Relaxed structures: RbLiTe

One point defect at a time was put into RbLiTe: Te vacancy; O interstitial; H interstitial. The perfect cell has 48 atoms. Its lattice was held, and the atoms relaxed.

A neutral Te vacancy in RbLiTe (P4/nmm), 48-atom cell, relaxed in HSE06:
{"group": "I4mm", "cell": {"a": 13.99, "c": 15.912}, "sites": [["Li", "8c", 0.1252, 0.1252, 0.875], ["Li", "8c", 0.1254, 0.1254, 0.3763], ["Li", "16e", 0.1249, 0.3749, 0.3747], ["Rb", "2a", 0, 0, 0.0404], ["Rb", "2a", 0, 0, 0.5442], ["Rb", "4b", 0, 0.5, 0.042], ["Rb", "8c", 0.2496, 0.2496, 0.0424], ["Rb", "8d", 0, 0.2489, 0.2078], ["Rb", "8d", 0, 0.2501, 0.7081], ["Te", "2a", 0, 0, 0.7823], ["Te", "4b", 0, 0.5, 0.2816], ["Te", "8c", 0.2499, 0.2499, 0.2821], ["Te", "8d", 0, 0.2488, 0.4675], ["Te", "8d", 0, 0.2505, 0.9676]]}

A neutral Te vacancy in RbLiTe (P4/nmm), 48-atom cell, relaxed in PBEsol:
{"group": "I4mm", "cell": {"a": 13.829, "c": 15.717}, "sites": [["Li", "8c", 0.1245, 0.1245, 0.3756], ["Li", "8c", 0.1251, 0.1251, 0.8751], ["Li", "16e", 0.1249, 0.3748, 0.3748], ["Rb", "2a", 0, 0, 0.0416], ["Rb", "2a", 0, 0, 0.5452], ["Rb", "4b", 0, 0.5, 0.0424], ["Rb", "8c", 0.2498, 0.2498, 0.0428], ["Rb", "8d", 0, 0.2499, 0.207], ["Rb", "8d", 0, 0.25, 0.7077], ["Te", "2a", 0, 0, 0.7817], ["Te", "4b", 0, 0.5, 0.2809], ["Te", "8c", 0.2497, 0.2497, 0.2812], ["Te", "8d", 0, 0.2487, 0.4684], ["Te", "8d", 0, 0.2504, 0.9687]]}

A neutral Te vacancy in RbLiTe (P4/nmm), 48-atom cell, relaxed in r2SCAN:
{"group": "I4mm", "cell": {"a": 14.025, "c": 15.906}, "sites": [["Li", "8c", 0.1249, 0.1249, 0.3761], ["Li", "8c", 0.1252, 0.1252, 0.875], ["Li", "16e", 0.125, 0.3749, 0.3747], ["Rb", "2a", 0, 0, 0.0416], ["Rb", "2a", 0, 0, 0.545], ["Rb", "4b", 0, 0.5, 0.0425], ["Rb", "8c", 0.2497, 0.2497, 0.043], ["Rb", "8d", 0, 0.2496, 0.2072], ["Rb", "8d", 0, 0.25, 0.7073], ["Te", "2a", 0, 0, 0.7818], ["Te", "4b", 0, 0.5, 0.2811], ["Te", "8c", 0.2498, 0.2498, 0.2814], ["Te", "8d", 0, 0.2488, 0.468], ["Te", "8d", 0, 0.2504, 0.9684]]}

A neutral Te vacancy in RbLiTe (P4/nmm), 48-atom cell, relaxed in r2SCAN+D3(BJ):
{"group": "I4mm", "cell": {"a": 13.881, "c": 15.737}, "sites": [["Li", "8c", 0.1235, 0.1235, 0.3752], ["Li", "8c", 0.125, 0.125, 0.8752], ["Li", "16e", 0.1251, 0.3749, 0.3748], ["Rb", "2a", 0, 0, 0.0449], ["Rb", "2a", 0, 0, 0.546], ["Rb", "4b", 0, 0.5, 0.0435], ["Rb", "8c", 0.25, 0.25, 0.5437], ["Rb", "8d", 0, 0.2492, 0.2065], ["Rb", "8d", 0, 0.25, 0.7062], ["Te", "2a", 0, 0, 0.7815], ["Te", "4b", 0, 0.5, 0.2807], ["Te", "8c", 0.2497, 0.2497, 0.2809], ["Te", "8d", 0, 0.2487, 0.4682], ["Te", "8d", 0, 0.2502, 0.9691]]}

A neutral O interstitial in RbLiTe (P4/nmm), 48-atom cell, relaxed in HSE06:
49
Lattice="9.8925 0 7.9561 0 9.8925 7.9561 -9.8925 0 7.9561" pbc="T T T"
Rb 2.488 0.036 2.543
Rb -2.45 0.045 2.697
Rb 0.086 2.438 5.364
Te -7.397 0.029 6.484
Te 7.462 0.002 6.467
Te -2.46 0.057 6.505
Te -2.438 4.962 6.464
Te 2.466 4.983 6.505
O 1.552 0.971 7.307
Li -4.918 0.05 7.962
Li 0.006 0.283 8.031
Li 2.24 2.518 8.031
Li -2.475 2.555 8.02
Li -4.907 4.958 7.975
Li -0.031 4.999 8.02
Li 4.936 4.97 7.974
Li -2.434 7.43 7.975
Te 4.926 2.462 9.383
Te -4.949 2.52 9.461
Te 0.003 7.472 9.461
Te -0.139 2.663 9.669
Rb 2.436 0.088 10.531
Rb -2.471 0.046 10.635
Rb 2.478 4.995 10.635
Rb 7.459 4.957 10.577
Rb -7.414 4.973 10.653
Rb -2.522 5.045 10.721
Rb 4.972 2.486 13.232
Rb 5.085 7.331 13.212
Rb -4.897 2.539 13.29
Rb 0.011 2.512 13.317
Rb -0.015 7.421 13.29
Rb -4.944 7.468 13.285
Te 2.737 9.679 14.232
Te 2.522 4.954 14.423
Te -2.465 4.989 14.488
Li 0.012 0.018 15.912
Li -2.461 2.487 15.923
Li 2.505 2.512 15.912
Li 0.036 4.985 15.923
Li 2.554 7.317 15.921
Li -7.419 7.442 15.918
Li -2.447 7.48 15.93
Li 5.099 9.862 15.921
Te 0.062 7.49 17.339
Te 0.016 2.507 17.393
Te -4.924 7.448 17.409
Te 4.972 7.444 17.419
Rb 0.038 7.444 21.188

A neutral O interstitial in RbLiTe (P4/nmm), 48-atom cell, relaxed in PBEsol:
49
Lattice="9.7783 0 7.8585 0 9.7783 7.8585 -9.7783 0 7.8585" pbc="T T T"
Rb 2.457 0.038 2.525
Rb -2.42 0.046 2.669
Rb 0.108 2.387 5.321
Te -7.313 0.029 6.381
Te 7.377 0.004 6.371
Te -2.436 0.051 6.408
Te -2.409 4.903 6.362
Te 2.443 4.93 6.408
O 1.529 0.966 7.294
Li -4.868 0.048 7.862
Li -2.448 2.521 7.91
Li -4.849 4.902 7.872
Li -0.026 4.943 7.91
Li -2.408 7.344 7.872
Li -0.029 0.233 7.954
Li 2.261 2.523 7.954
Te 4.875 2.442 9.28
Te -4.891 2.49 9.357
Te 0.005 7.385 9.357
Te -0.135 2.629 9.547
Rb 2.401 0.094 10.377
Rb -2.451 0.046 10.517
Rb -7.33 4.914 10.528
Rb 2.448 4.946 10.517
Rb 7.375 4.898 10.461
Rb -2.492 4.987 10.591
Rb 5.018 7.255 13.049
Rb -4.841 2.509 13.117
Rb 0.013 2.482 13.141
Rb 4.912 2.456 13.055
Rb -0.015 7.335 13.117
Rb -4.889 7.383 13.104
Te 2.704 9.569 14.056
Te 2.491 4.896 14.229
Te -2.436 4.93 14.292
Li 0.015 0.02 15.715
Li -2.428 2.459 15.724
Li 2.474 2.479 15.715
Li -4.893 4.921 15.732
Li 0.035 4.922 15.724
Li 2.522 7.236 15.725
Li -7.332 7.362 15.721
Li -2.426 7.388 15.732
Li 5.037 9.751 15.725
Te 0.053 7.398 17.138
Te 0.018 2.476 17.196
Te -4.87 7.364 17.209
Te 4.915 7.358 17.217
Rb 0.038 7.36 20.913

A neutral O interstitial in RbLiTe (P4/nmm), 48-atom cell, relaxed in r2SCAN:
49
Lattice="9.9175 0 7.9528 0 9.9175 7.9528 -9.9175 0 7.9528" pbc="T T T"
Rb 2.492 0.038 2.545
Rb -2.456 0.047 2.705
Rb 0.114 2.416 5.375
Te -2.443 4.973 6.446
Te -7.416 0.028 6.463
Te 7.48 0.004 6.453
Te -2.461 0.054 6.493
Te 2.476 4.991 6.493
O 1.565 0.965 7.37
Li -4.931 0.05 7.954
Li -0.006 0.262 8.046
Li 2.268 2.536 8.046
Li -2.481 2.562 8.01
Li -4.92 4.97 7.967
Li -0.032 5.011 8.01
Li 4.952 4.985 7.97
Li -2.44 7.45 7.967
Te 4.942 2.473 9.388
Te -4.961 2.527 9.464
Te 0.003 7.491 9.464
Te -0.14 2.67 9.666
Rb 2.435 0.095 10.505
Rb -2.482 0.046 10.643
Rb 2.484 5.012 10.643
Rb 7.478 4.97 10.591
Rb -7.434 4.986 10.658
Rb -2.53 5.06 10.722
Rb 4.985 2.491 13.21
Rb 5.088 7.36 13.202
Rb -4.908 2.548 13.271
Rb 0.013 2.517 13.304
Rb -0.018 7.438 13.271
Rb -4.957 7.487 13.262
Te 2.731 9.716 14.22
Te 2.526 4.967 14.406
Te -2.471 5.001 14.47
Li 0.012 0.019 15.903
Li -2.466 2.497 15.916
Li 2.511 2.518 15.903
Li 0.033 4.996 15.916
Li 2.556 7.338 15.912
Li -7.437 7.461 15.907
Li -2.455 7.496 15.923
Li 5.109 9.892 15.912
Te 0.057 7.506 17.341
Te 0.017 2.513 17.398
Te -4.939 7.469 17.411
Te 4.982 7.466 17.416
Rb 0.039 7.462 21.163

A neutral O interstitial in RbLiTe (P4/nmm), 48-atom cell, relaxed in r2SCAN+D3(BJ):
49
Lattice="9.8151 0 7.8684 0 9.8151 7.8684 -9.8151 0 7.8684" pbc="T T T"
Rb 2.466 0.038 2.53
Rb -2.432 0.047 2.69
Rb 0.118 2.386 5.298
Te -7.339 0.028 6.384
Te 7.403 0.004 6.379
Te -2.435 0.053 6.416
Te -2.414 4.918 6.368
Te 2.451 4.939 6.416
O 1.547 0.956 7.297
Li -4.88 0.05 7.868
Li -2.452 2.532 7.923
Li -4.867 4.921 7.881
Li 4.901 4.935 7.885
Li -0.028 4.956 7.923
Li -2.417 7.371 7.881
Li -0.017 0.251 7.969
Li 2.253 2.521 7.969
Te 4.889 2.45 9.295
Te -4.908 2.501 9.37
Te 0.003 7.412 9.37
Te -0.138 2.642 9.572
Rb 2.408 0.096 10.419
Rb -2.459 0.044 10.546
Rb 7.4 4.919 10.493
Rb 2.46 4.962 10.546
Rb -7.358 4.936 10.559
Rb -2.507 5.011 10.623
Rb 5.035 7.284 13.046
Rb -4.857 2.521 13.113
Rb 4.934 2.466 13.052
Rb -4.904 7.408 13.106
Rb -0.017 7.361 13.113
Rb 0.012 2.492 13.158
Te 2.709 9.61 14.058
Te 2.5 4.916 14.248
Te -2.445 4.949 14.313
Li 0.012 0.018 15.734
Li -2.441 2.47 15.748
Li 2.486 2.492 15.734
Li 0.034 4.945 15.748
Li 2.529 7.267 15.744
Li -7.361 7.384 15.737
Li 5.052 9.79 15.744
Li -2.431 7.418 15.753
Te 0.017 2.487 17.222
Te -4.889 7.393 17.229
Te 0.054 7.43 17.164
Te 4.928 7.391 17.239
Rb 0.038 7.385 20.92

A neutral H interstitial in RbLiTe (P4/nmm), 48-atom cell, spin-polarized, relaxed in HSE06:
{"group": "I-42m", "cell": {"a": 13.99, "c": 15.912}, "sites": [["H", "2a", 0, 0, 0], ["Li", "4d", 0, 0.5, 0.25], ["Li", "4e", 0, 0, 0.2496], ["Li", "8i", 0.2495, 0.2495, 0.2498], ["Li", "16j", 0.0005, 0.25, 0.25], ["Rb", "8i", 0.1249, 0.1249, 0.583], ["Rb", "8i", 0.1258, 0.1258, 0.083], ["Rb", "16j", 0.1248, 0.3748, 0.9171], ["Te", "8i", 0.1249, 0.1249, 0.8428], ["Te", "8i", 0.1251, 0.1251, 0.3433], ["Te", "16j", 0.1245, 0.3747, 0.6571]]}

A neutral H interstitial in RbLiTe (P4/nmm), 48-atom cell, spin-polarized, relaxed in PBEsol:
{"group": "I-42m", "cell": {"a": 13.829, "c": 15.717}, "sites": [["H", "2a", 0, 0, 0], ["Li", "4d", 0, 0.5, 0.25], ["Li", "4e", 0, 0, 0.2502], ["Li", "8i", 0.2487, 0.2487, 0.2491], ["Li", "16j", 0.0007, 0.2501, 0.2501], ["Rb", "8i", 0.1242, 0.1242, 0.0815], ["Rb", "8i", 0.1251, 0.1251, 0.5825], ["Rb", "16j", 0.125, 0.3747, 0.9176], ["Te", "8i", 0.125, 0.125, 0.3444], ["Te", "8i", 0.1254, 0.1254, 0.8425], ["Te", "16j", 0.1247, 0.3749, 0.6561]]}

A neutral H interstitial in RbLiTe (P4/nmm), 48-atom cell, spin-polarized, relaxed in r2SCAN:
{"group": "I-42m", "cell": {"a": 14.025, "c": 15.906}, "sites": [["H", "2a", 0, 0, 0], ["Li", "4d", 0, 0.5, 0.25], ["Li", "4e", 0, 0, 0.2499], ["Li", "8i", 0.2492, 0.2492, 0.2494], ["Li", "16j", 0.0005, 0.2501, 0.2501], ["Rb", "8i", 0.125, 0.125, 0.5823], ["Rb", "8i", 0.1252, 0.1252, 0.082], ["Rb", "16j", 0.1249, 0.3748, 0.9178], ["Te", "8i", 0.1251, 0.1251, 0.344], ["Te", "8i", 0.1253, 0.1253, 0.8427], ["Te", "16j", 0.1246, 0.3749, 0.6564]]}

A neutral H interstitial in RbLiTe (P4/nmm), 48-atom cell, spin-polarized, relaxed in r2SCAN+D3(BJ):
{"group": "I-42m", "cell": {"a": 13.881, "c": 15.737}, "sites": [["H", "2a", 0, 0, 0], ["Li", "4d", 0, 0.5, 0.25], ["Li", "4e", 0, 0, 0.2498], ["Li", "8i", 0.2494, 0.2494, 0.2496], ["Li", "16j", 0.0005, 0.2501, 0.25], ["Rb", "8i", 0.1249, 0.1249, 0.5813], ["Rb", "8i", 0.1256, 0.1256, 0.0813], ["Rb", "16j", 0.1249, 0.3747, 0.9188], ["Te", "8i", 0.1251, 0.1251, 0.3443], ["Te", "8i", 0.1251, 0.1251, 0.8435], ["Te", "16j", 0.1245, 0.3748, 0.656]]}
